Relaxed structures: P-3m1 Zr5Te6(10-10) on R-3m GaGeTe(0001)

1 cell of Zr5Te6(10-10) on 6 of GaGeTe(0001), with [0001] along [10-10]; the film is strained by +3.3% and −1.4% in the plane and −0.5% along its normal. The learned potential PET-MAD placed the film on the substrate, for up to three pairs of terminations. DFT then relaxed up to 6 Å on each side of the interface, with the rest of the substrate held and the rest of the film rigid, and the same atoms of each slab alone.

The interface (24 Ga, 24 Ge, 60 Te and 30 Zr atoms), relaxed in r2SCAN+rVV10:
138
Lattice="0 7.0215 0 -12.1616 0 0 0 0 56" pbc="T T F"
Te -12.154 0.002 6.765
Te -8.1 0.002 6.765
Te -4.046 0.002 6.765
Te -10.127 3.513 6.765
Te -6.073 3.513 6.765
Te -2.019 3.513 6.765
Ga -10.128 1.173 8.022
Ga -6.074 1.173 8.022
Ga -2.021 1.173 8.022
Ga -12.155 4.684 8.022
Ga -8.101 4.684 8.022
Ga -4.047 4.684 8.022
Ge -10.134 1.17 10.445
Ge -6.08 1.17 10.445
Ge -2.026 1.17 10.445
Ge -8.107 4.681 10.445
Ge -4.053 4.681 10.445
Ge 0.001 4.681 10.445
Ge -8.108 2.341 11.257
Ge -4.054 2.341 11.257
Ge 0 2.341 11.257
Ge -10.135 5.851 11.257
Ge -6.081 5.851 11.257
Ge -2.027 5.851 11.257
Ga -8.108 2.341 13.682
Ga -4.054 2.341 13.682
Ga 0 2.341 13.682
Ga -10.135 5.851 13.682
Ga -6.081 5.851 13.682
Ga -2.027 5.851 13.682
Te -8.108 0 14.942
Te -4.054 0 14.942
Te 0 0 14.942
Te -10.135 3.511 14.942
Te -6.081 3.511 14.942
Te -2.027 3.511 14.942
Te -8.108 2.341 18.508
Te -4.054 2.341 18.508
Te 0 2.341 18.508
Te -10.135 5.851 18.508
Te -6.081 5.851 18.508
Te -2.027 5.851 18.508
Ga -8.108 0 19.768
Ga -4.054 0 19.768
Ga 0 0 19.768
Ga -10.135 3.511 19.768
Ga -6.081 3.511 19.768
Ga -2.027 3.511 19.768
Ge -8.108 0 22.192
Ge -4.054 0 22.192
Ge 0 0 22.192
Ge -10.135 3.511 22.192
Ge -6.081 3.511 22.192
Ge -2.027 3.511 22.192
Ge -10.135 1.166 22.999
Ge -6.081 1.165 22.999
Ge -2.026 1.165 23
Ge -8.107 4.674 22.975
Ge -4.053 4.674 22.967
Ge 0 4.674 22.976
Ga -10.133 1.176 25.436
Ga -6.08 1.179 25.436
Ga -2.025 1.178 25.436
Ga -12.155 4.688 25.395
Ga -8.103 4.688 25.393
Ga -4.05 4.693 25.379
Te -8.105 2.367 26.691
Te -4.052 2.377 26.676
Te 0 2.367 26.691
Te -10.127 5.836 26.656
Te -6.069 5.834 26.652
Te -2.028 5.832 26.653
Te -12.114 6.783 29.911
Te -8.057 6.78 29.915
Te -4.009 0.074 29.957
Zr -6.365 1.535 31.191
Zr -1.653 1.53 31.18
Zr -10.077 1.421 31.374
Zr -5.855 5.335 31.438
Zr -2.156 5.329 31.427
Te -4.007 3.219 32.01
Te -12.002 3.578 31.968
Te -8.171 3.586 31.975
Te -10.092 6.498 33.345
Te -2.085 0.145 33.542
Te -5.915 0.154 33.557
Zr -11.743 1.656 34.268
Zr -8.43 1.662 34.268
Zr -7.664 5.125 34.438
Zr -3.984 5.078 34.447
Zr -0.369 5.097 34.44
Te -5.979 3.12 35.49
Te -2.042 3.053 35.478
Te -10.093 3.677 35.613
Te -3.998 0.114 36.614
Te -12.087 6.858 36.729
Te -8.085 6.879 36.739
Zr -2.156 5.107 37.422
Zr -5.862 5.153 37.454
Zr -10.101 1.694 37.823
Zr -6.18 1.625 38.133
Zr -1.842 1.624 38.137
Te -12.069 3.649 38.883
Te -8.144 3.672 38.87
Te -4.01 3.424 38.957
Te -10.07 6.809 40.047
Te -5.927 6.57 40.134
Te -2.007 6.569 40.116
Zr -7.909 1.589 40.857
Zr -0.089 1.583 40.875
Zr -3.943 1.517 41.171
Zr -11.922 5.123 41.578
Zr -8.213 5.077 41.553
Te -5.987 3.34 42.262
Te -1.985 3.377 42.282
Te -10.076 3.089 42.383
Te -3.981 6.561 43.391
Te -8.092 0.096 43.504
Te -12.036 0.156 43.526
Zr -10.076 5.147 44.512
Zr -6.401 5.103 44.572
Zr -1.563 5.132 44.586
Zr -5.655 1.564 44.706
Zr -2.325 1.574 44.705
Te -11.97 3.078 45.479
Te -8.177 3.058 45.458
Te -3.986 3.744 45.702
Te -5.918 6.728 47.026
Te -2.064 6.736 47.041
Te -10.065 6.917 47.003
Zr -12.033 4.886 47.603
Zr -8.11 4.874 47.581
Zr -3.997 1.808 47.67
Zr -7.867 1.713 47.865
Zr -0.106 1.708 47.872
Te -10.066 3.288 49.164
Te -1.943 3.348 49.213
Te -6.037 3.354 49.215

The strained slab of P-3m1 Zr5Te6(10-10) alone (36 Te and 30 Zr atoms), relaxed in r2SCAN+rVV10:
66
Lattice="0 7.0215 0 -12.1616 0 0 0 0 33.6" pbc="T T F"
Te -12.124 6.868 7.148
Te -3.989 0.125 7.222
Te -8.015 6.864 7.154
Zr -6.34 1.577 8.505
Zr -1.634 1.58 8.502
Zr -10.069 1.456 8.668
Zr -5.84 5.391 8.719
Zr -2.139 5.384 8.71
Te -3.99 3.272 9.305
Te -11.982 3.633 9.257
Te -8.153 3.63 9.269
Te -10.076 6.534 10.637
Te -2.068 0.178 10.846
Te -5.901 0.186 10.861
Zr -11.728 1.696 11.551
Zr -8.415 1.7 11.56
Zr -3.969 5.114 11.747
Zr -0.351 5.133 11.739
Zr -7.652 5.161 11.739
Te -2.027 3.09 12.778
Te -5.964 3.157 12.789
Te -10.078 3.715 12.912
Te -3.983 0.152 13.913
Te -12.072 6.896 14.028
Te -8.07 6.917 14.039
Zr -2.141 5.144 14.722
Zr -5.847 5.19 14.753
Zr -10.086 1.732 15.122
Zr -6.165 1.663 15.433
Zr -1.827 1.661 15.436
Te -12.054 3.687 16.183
Te -8.129 3.71 16.169
Te -3.995 3.462 16.256
Te -10.055 6.846 17.346
Te -5.912 6.608 17.433
Te -1.992 6.606 17.416
Zr -7.894 1.626 18.156
Zr -0.074 1.621 18.174
Zr -3.928 1.554 18.47
Zr -8.198 5.115 18.852
Zr -11.907 5.161 18.877
Te -5.972 3.378 19.562
Te -1.97 3.414 19.581
Te -10.061 3.127 19.682
Te -3.966 6.598 20.69
Te -8.077 0.134 20.804
Te -12.021 0.194 20.826
Zr -10.061 5.185 21.812
Zr -6.386 5.141 21.871
Zr -1.548 5.169 21.886
Zr -5.64 1.602 22.006
Zr -2.31 1.612 22.004
Te -11.955 3.115 22.778
Te -8.162 3.096 22.758
Te -3.971 3.782 23.002
Te -5.903 6.765 24.325
Te -2.049 6.773 24.34
Te -10.05 6.955 24.302
Zr -12.018 4.923 24.902
Zr -8.095 4.911 24.88
Zr -3.982 1.846 24.969
Zr -0.091 1.746 25.171
Zr -7.852 1.751 25.164
Te -10.051 3.326 26.463
Te -6.022 3.391 26.514
Te -1.928 3.386 26.513

The interface (24 Ga, 24 Ge, 60 Te and 30 Zr atoms), relaxed in r2SCAN+rVV10:
138
Lattice="0 7.0215 0 -12.1616 0 0 0 0 56" pbc="T T F"
Te -12.154 0.002 6.866
Te -8.1 0.002 6.866
Te -4.046 0.002 6.866
Te -10.127 3.513 6.866
Te -6.073 3.513 6.866
Te -2.019 3.513 6.866
Ga -10.128 1.173 8.123
Ga -6.074 1.173 8.123
Ga -2.021 1.173 8.123
Ga -12.155 4.684 8.123
Ga -8.101 4.684 8.123
Ga -4.047 4.684 8.123
Ge -10.134 1.17 10.546
Ge -6.08 1.17 10.546
Ge -2.026 1.17 10.546
Ge -8.107 4.681 10.546
Ge -4.053 4.681 10.546
Ge 0.001 4.681 10.546
Ge -8.108 2.341 11.358
Ge -4.054 2.341 11.358
Ge 0 2.341 11.358
Ge -10.135 5.851 11.358
Ge -6.081 5.851 11.358
Ge -2.027 5.851 11.358
Ga -8.108 2.341 13.782
Ga -4.054 2.341 13.782
Ga 0 2.341 13.782
Ga -10.135 5.851 13.782
Ga -6.081 5.851 13.782
Ga -2.027 5.851 13.782
Te -8.108 0 15.042
Te -4.054 0 15.042
Te 0 0 15.042
Te -10.135 3.511 15.042
Te -6.081 3.511 15.042
Te -2.027 3.511 15.042
Te -8.108 2.341 18.608
Te -4.054 2.341 18.608
Te 0 2.341 18.608
Te -10.135 5.851 18.608
Te -6.081 5.851 18.608
Te -2.027 5.851 18.608
Ga -8.108 0 19.869
Ga -4.054 0 19.869
Ga 0 0 19.869
Ga -10.135 3.511 19.869
Ga -6.081 3.511 19.869
Ga -2.027 3.511 19.869
Ge -8.108 0 22.293
Ge -4.054 0 22.293
Ge 0 0 22.293
Ge -10.135 3.511 22.293
Ge -6.081 3.511 22.293
Ge -2.027 3.511 22.293
Ge -10.135 1.165 23.065
Ge -6.081 1.164 23.053
Ge -2.027 1.165 23.066
Ge -8.109 4.672 23.102
Ge -4.053 4.672 23.102
Ge 0 4.675 23.098
Ga -10.152 1.164 25.475
Ga -6.082 1.167 25.457
Ga -2.01 1.165 25.476
Ga -8.117 4.682 25.539
Ga -4.046 4.683 25.541
Ga -0.001 4.677 25.533
Te -8.108 2.292 26.73
Te -4.056 2.292 26.729
Te 0.001 2.316 26.756
Te -10.141 5.879 26.776
Te -6.082 5.884 26.758
Te -2.022 5.881 26.778
Te -6.083 3.576 29.801
Te -10.101 3.514 29.863
Te -2.062 3.509 29.862
Zr -8.064 1.832 30.973
Zr -4.101 1.83 30.962
Zr -0.009 4.991 31.4
Zr -8.182 4.941 31.483
Zr -3.979 4.943 31.485
Te -10.186 0.02 32.012
Te -1.985 0.026 32.022
Te -6.081 6.928 32.012
Te -0.007 3.006 33.284
Te -8.069 2.975 33.547
Te -4.087 2.967 33.541
Zr -10.168 4.969 34.083
Zr -2.014 4.979 34.092
Zr -6.065 4.978 34.375
Zr -10.313 1.421 34.807
Zr -1.85 1.448 34.837
Te -8.081 6.711 35.501
Te -4.079 6.747 35.521
Te -0.008 6.46 35.622
Te -6.075 2.909 36.63
Te -10.187 3.467 36.743
Te -1.968 3.527 36.765
Zr -8.518 1.422 37.813
Zr -3.672 1.509 37.815
Zr -0.011 1.467 37.806
Zr -7.73 4.975 37.822
Zr -4.457 4.98 37.819
Te -10.217 6.423 38.863
Te -1.992 6.49 38.875
Te -6.106 0.026 38.998
Te -0.011 3.485 39.999
Te -8.101 3.207 40.113
Te -4.099 3.228 40.124
Zr -10.331 1.456 40.807
Zr -1.875 1.502 40.839
Zr -6.114 5.065 41.208
Zr -10.017 4.994 41.522
Zr -2.193 4.996 41.518
Te -4.157 0.021 42.255
Te -0.023 6.795 42.342
Te -8.083 7.02 42.268
Te -6.083 3.158 43.432
Te -10.182 2.917 43.501
Te -1.94 2.919 43.519
Zr -8.293 4.947 44.317
Zr -3.884 4.944 44.292
Zr -12.134 4.865 44.532
Zr -7.917 1.486 44.935
Zr -4.239 1.488 44.925
Te -1.936 6.817 45.446
Te -10.234 6.848 45.451
Te -6.079 6.401 45.694
Te -12.148 3.08 46.946
Te -7.984 3.491 47.064
Te -4.156 3.491 47.056
Zr -6.073 1.315 47.688
Zr -9.835 1.384 47.741
Zr -2.307 1.384 47.724
Zr -10.318 5.184 47.686
Zr -1.823 5.179 47.698
Te -12.151 6.924 49.147
Te -8.14 6.77 49.226
Te -4 6.77 49.218

The strained slab of P-3m1 Zr5Te6(10-10) alone (36 Te and 30 Zr atoms), relaxed in r2SCAN+rVV10:
66
Lattice="0 7.0215 0 -12.1616 0 0 0 0 33.6" pbc="T T F"
Te -6.083 3.552 7.016
Te -10.06 3.55 7.077
Te -2.105 3.546 7.076
Zr -8.066 1.87 8.306
Zr -4.1 1.869 8.299
Zr -0.009 4.976 8.684
Zr -8.182 4.953 8.76
Zr -3.979 4.955 8.764
Te -10.192 0.021 9.306
Te -1.978 0.026 9.318
Te -6.081 6.929 9.325
Te -0.006 2.999 10.573
Te -8.074 3.012 10.865
Te -4.08 3.006 10.862
Zr -10.191 4.98 11.382
Zr -1.987 4.99 11.39
Zr -6.065 4.999 11.695
Zr -10.308 1.434 12.115
Zr -1.852 1.462 12.146
Te -8.08 6.728 12.808
Te -4.078 6.765 12.828
Te -0.007 6.477 12.929
Te -6.074 2.927 13.936
Te -10.185 3.484 14.05
Te -1.967 3.545 14.072
Zr -8.517 1.439 15.12
Zr -3.671 1.526 15.122
Zr -0.009 1.485 15.113
Zr -7.729 4.993 15.129
Zr -4.456 4.997 15.126
Te -10.216 6.441 16.17
Te -1.991 6.508 16.182
Te -6.104 0.044 16.305
Te -0.01 3.502 17.305
Te -8.099 3.225 17.42
Te -4.097 3.246 17.431
Zr -10.33 1.473 18.114
Zr -1.874 1.52 18.146
Zr -6.113 5.083 18.515
Zr -10.015 5.012 18.828
Zr -2.192 5.013 18.825
Te -8.081 0.016 19.575
Te -4.156 0.039 19.562
Te -0.022 6.812 19.649
Te -6.082 3.175 20.738
Te -10.181 2.935 20.808
Te -1.939 2.937 20.826
Zr -8.292 4.965 21.624
Zr -3.883 4.961 21.599
Zr -12.133 4.883 21.838
Zr -7.915 1.504 22.242
Zr -4.237 1.506 22.232
Te -1.935 6.835 22.753
Te -10.233 6.865 22.758
Te -6.077 6.419 23.001
Te -12.146 3.097 24.253
Te -7.983 3.509 24.371
Te -4.154 3.509 24.363
Zr -6.072 1.333 24.995
Zr -9.834 1.402 25.048
Zr -2.306 1.402 25.031
Zr -10.316 5.202 24.993
Zr -1.822 5.197 25.005
Te -8.139 6.788 26.533
Te -3.998 6.788 26.524
Te -12.149 6.941 26.453

The interface (24 Ga, 24 Ge, 60 Te and 30 Zr atoms), relaxed in r2SCAN+rVV10:
138
Lattice="0 7.0215 0 -12.1616 0 0 0 0 56" pbc="T T F"
Te -12.154 0.002 6.751
Te -8.1 0.002 6.751
Te -4.046 0.002 6.751
Te -10.127 3.513 6.751
Te -6.073 3.513 6.751
Te -2.019 3.513 6.751
Ga -10.128 1.173 8.008
Ga -6.074 1.173 8.008
Ga -2.021 1.173 8.008
Ga -12.155 4.684 8.008
Ga -8.101 4.684 8.008
Ga -4.047 4.684 8.008
Ge -10.134 1.17 10.431
Ge -6.08 1.17 10.431
Ge -2.026 1.17 10.431
Ge -8.107 4.681 10.431
Ge -4.053 4.681 10.431
Ge 0.001 4.681 10.431
Ge -8.108 2.341 11.243
Ge -4.054 2.341 11.243
Ge 0 2.341 11.243
Ge -10.135 5.851 11.243
Ge -6.081 5.851 11.243
Ge -2.027 5.851 11.243
Ga -8.108 2.341 13.667
Ga -4.054 2.341 13.667
Ga 0 2.341 13.667
Ga -10.135 5.851 13.667
Ga -6.081 5.851 13.667
Ga -2.027 5.851 13.667
Te -8.108 0 14.927
Te -4.054 0 14.927
Te 0 0 14.927
Te -10.135 3.511 14.927
Te -6.081 3.511 14.927
Te -2.027 3.511 14.927
Te -8.108 2.341 18.493
Te -4.054 2.341 18.493
Te 0 2.341 18.493
Te -10.135 5.851 18.493
Te -6.081 5.851 18.493
Te -2.027 5.851 18.493
Ga -8.108 0 19.753
Ga -4.054 0 19.753
Ga 0 0 19.753
Ga -10.135 3.511 19.753
Ga -6.081 3.511 19.753
Ga -2.027 3.511 19.753
Ge -8.108 0 22.177
Ge -4.054 0 22.177
Ge 0 0 22.177
Ge -10.135 3.511 22.177
Ge -6.081 3.511 22.177
Ge -2.027 3.511 22.177
Ge -2.027 1.163 22.948
Ge -10.136 1.164 22.961
Ge -6.08 1.164 22.961
Ge -8.108 4.677 22.985
Ge -4.054 4.676 22.983
Ge 0 4.676 22.984
Ga -10.134 1.174 25.38
Ga -6.083 1.175 25.38
Ga -2.028 1.181 25.358
Ga -12.159 4.691 25.42
Ga -8.108 4.685 25.421
Ga -4.058 4.691 25.42
Te -8.108 2.324 26.64
Te -4.045 2.322 26.632
Te -0.011 2.322 26.632
Te -10.134 5.875 26.679
Te -6.083 5.876 26.679
Te -2.028 5.887 26.658
Te -10.159 3.257 29.878
Te -6.066 3.258 29.881
Te -2.032 3.601 29.966
Zr -3.828 1.804 31.342
Zr -0.23 1.801 31.337
Zr -11.779 5.002 31.274
Zr -4.445 5.003 31.274
Zr -8.114 4.947 31.371
Te -10.036 0.123 31.981
Te -6.192 0.127 31.974
Te -2.031 6.684 32.032
Te -8.116 2.964 33.315
Te -3.992 3.469 33.578
Te -0.065 3.463 33.576
Zr -9.884 5.116 34.069
Zr -6.343 5.12 34.059
Zr -2.032 1.486 34.415
Zr -10.331 1.564 34.735
Zr -5.906 1.57 34.731
Te -0.086 6.546 35.503
Te -4.012 6.57 35.516
Te -8.114 6.795 35.59
Te -2.012 3.41 36.679
Te -6.111 3.65 36.749
Te -10.031 3.648 36.767
Zr -12.013 1.608 37.489
Zr -4.193 1.614 37.507
Zr -8.047 1.68 37.804
Zr -3.864 5.096 38.21
Zr -0.156 5.141 38.185
Te -6.089 6.842 38.914
Te -10.091 6.879 38.895
Te -2.018 0.108 39.015
Te -8.085 3.658 40.023
Te -0.035 3.101 40.137
Te -3.978 3.041 40.159
Zr -9.74 1.592 41.216
Zr -6.467 1.588 41.212
Zr -10.528 5.146 41.206
Zr -5.682 5.059 41.208
Zr -2.021 5.1 41.2
Te -4.002 0.077 42.268
Te -0.066 0.145 42.257
Te -8.116 6.542 42.391
Te -2.021 3.083 43.392
Te -6.109 3.339 43.518
Te -10.11 3.36 43.507
Zr -3.901 5.041 44.249
Zr -0.16 5.067 44.211
Zr -8.122 1.566 44.519
Zr -4.029 1.597 44.91
Zr -0.019 1.605 44.911
Te -10.083 6.629 45.462
Te -6.142 6.637 45.461
Te -2.024 6.619 45.749
Te -8.102 3.48 46.916
Te -3.978 3.612 47.062
Te -0.063 3.616 47.059
Zr -10.211 1.531 47.547
Zr -5.992 1.53 47.553
Zr -2.019 1.522 47.701
Zr -10.042 5.422 48.004
Zr -6.168 5.42 47.997
Te -12.076 0.089 49.23
Te -4.127 0.091 49.226
Te -8.103 0.157 49.255

The strained slab of P-3m1 Zr5Te6(10-10) alone (36 Te and 30 Zr atoms), relaxed in r2SCAN+rVV10:
66
Lattice="0 7.0215 0 -12.1616 0 0 0 0 33.6" pbc="T T F"
Te -10.185 3.311 7.095
Te -6.038 3.313 7.096
Te -2.031 3.627 7.211
Zr -3.829 1.837 8.61
Zr -0.228 1.834 8.607
Zr -11.781 5.021 8.559
Zr -8.112 4.955 8.642
Zr -4.441 5.022 8.559
Te -6.19 0.149 9.249
Te -10.034 0.145 9.256
Te -2.03 6.712 9.305
Te -8.114 2.977 10.582
Te -3.995 3.483 10.86
Te -0.06 3.479 10.858
Zr -9.878 5.133 11.343
Zr -6.345 5.136 11.332
Zr -2.029 1.502 11.69
Zr -10.324 1.579 12.015
Zr -5.911 1.585 12.011
Te -4.01 6.585 12.792
Te -0.084 6.562 12.779
Te -8.112 6.81 12.866
Te -2.011 3.425 13.956
Te -10.029 3.664 14.043
Te -6.109 3.665 14.025
Zr -12.011 1.624 14.766
Zr -4.191 1.629 14.784
Zr -8.045 1.696 15.08
Zr -3.862 5.111 15.487
Zr -0.154 5.157 15.462
Te -10.089 6.894 16.171
Te -6.088 6.857 16.191
Te -2.016 0.123 16.292
Te -8.083 3.674 17.299
Te -3.976 3.056 17.435
Te -0.033 3.116 17.413
Zr -9.739 1.608 18.492
Zr -6.465 1.603 18.489
Zr -5.681 5.074 18.485
Zr -2.019 5.115 18.476
Zr -10.526 5.161 18.483
Te -4 0.093 19.544
Te -0.064 0.16 19.533
Te -8.114 6.557 19.668
Te -2.019 3.098 20.668
Te -10.109 3.376 20.783
Te -6.107 3.355 20.794
Zr -3.899 5.057 21.525
Zr -0.158 5.083 21.488
Zr -8.12 1.581 21.795
Zr -4.027 1.612 22.186
Zr -0.017 1.62 22.187
Te -10.082 6.645 22.738
Te -6.14 6.652 22.737
Te -2.022 6.634 23.026
Te -8.101 3.496 24.193
Te -3.977 3.627 24.338
Te -0.061 3.631 24.335
Zr -10.21 1.546 24.824
Zr -5.99 1.545 24.829
Zr -2.017 1.537 24.977
Zr -10.04 5.437 25.281
Zr -6.166 5.435 25.273
Te -12.074 0.104 26.507
Te -4.125 0.106 26.503
Te -8.101 0.172 26.531
